Relaxed structures: GaAs0.75Sb0.25/AlAs on In0.02Al0.98As(001)

Each layer is strained to the substrate's lattice, and an alloy is one quasirandom cell.

A superlattice of the two layers (Al24As42Ga24Sb6), relaxed in r2SCAN:
96
Lattice="8.0243 0 0 0 8.0243 0 0 0 34.5174" pbc="T T T"
Ga 0.07 3.987 0.65
Ga 8.02 0.025 0.742
Ga 3.936 4.012 0.693
Ga 4.019 0.002 0.775
As 1.984 3.989 2.142
As 1.99 0.02 2.155
As 6.039 0.031 2.208
Sb 6.036 4.003 2.205
Ga 1.94 6.016 3.515
Ga 2.002 2.004 3.607
Ga 6.128 6.12 3.676
Ga 6.022 1.93 3.756
As 0.055 1.991 5.103
As 3.957 1.987 5.103
As 0.079 6.035 5.093
Sb 3.976 6.03 5.099
Ga 0.109 0.001 6.531
Ga 0.09 4.012 6.511
Ga 3.901 0.087 6.615
Ga 3.919 3.918 6.593
As 1.985 0.014 8.076
Sb 6.034 0.016 8.077
As 1.987 3.998 8.069
Sb 6.034 3.996 8.079
Ga 1.992 1.994 9.503
Ga 2.005 6.031 9.49
Ga 6.032 2.005 9.706
Ga 6.015 6.018 9.679
As 0.061 1.992 11
As 3.955 1.992 11.004
As 0.053 6.036 11.003
As 3.955 6.035 11.004
Ga 0.027 0.019 12.443
Ga 0.107 3.999 12.366
Ga 3.896 4.014 12.389
Ga 3.984 0.001 12.466
As 1.988 0.017 13.9
As 6.035 0.03 13.857
As 1.985 3.994 13.898
Sb 6.029 4.005 13.856
Ga 1.921 6.02 15.27
Ga 6.12 6.121 15.326
Ga 6.018 1.931 15.41
Ga 2 2.001 15.356
As 0.011 1.989 16.808
As 3.997 1.985 16.811
As 0.021 6.037 16.808
Sb 4.005 6.033 16.797
Al 0.019 0.005 18.244
Al 8.021 4.006 18.212
Al 3.993 0.093 18.338
Al 4.016 3.913 18.303
As 1.981 0.018 19.719
As 6.043 0.016 19.682
As 1.982 3.993 19.676
As 6.043 3.992 19.677
Al 1.983 2.014 21.127
Al 6.042 2.005 21.117
Al 2.003 6.009 21.092
Al 6.02 6.015 21.082
As 4.015 2.007 22.508
As 4.014 6.014 22.501
As 8.021 6.014 22.51
As 8.022 2.007 22.552
Al 4.014 4.012 23.925
Al 8.022 4.019 23.942
Al 4.012 8.021 23.922
Al 8.023 8.014 23.938
As 2.009 4.013 25.344
As 6.014 4.013 25.345
As 2.01 8.019 25.345
As 6.014 8.02 25.345
Al 2.006 2.005 26.757
Al 6.017 2.006 26.755
Al 2.007 6.016 26.761
Al 6.016 6.014 26.759
As 4.013 2.008 28.171
As 8.022 2.008 28.171
As 4.014 6.013 28.17
As 8.022 6.013 28.171
Al 0.001 4.011 29.594
Al 4.011 4.013 29.589
Al 4.019 8.02 29.573
Al 8.017 8.022 29.578
As 2.009 4.015 31.011
As 6.015 4.015 31.008
As 2.009 8.019 30.967
As 6.014 8.019 31
Al 2.018 1.982 32.39
Al 6.009 2.003 32.41
Al 2.007 6.041 32.407
Al 6.017 6.02 32.427
As 0.011 1.981 33.778
As 4.004 1.986 33.826
As 0.009 6.041 33.825
As 4.001 6.04 33.832
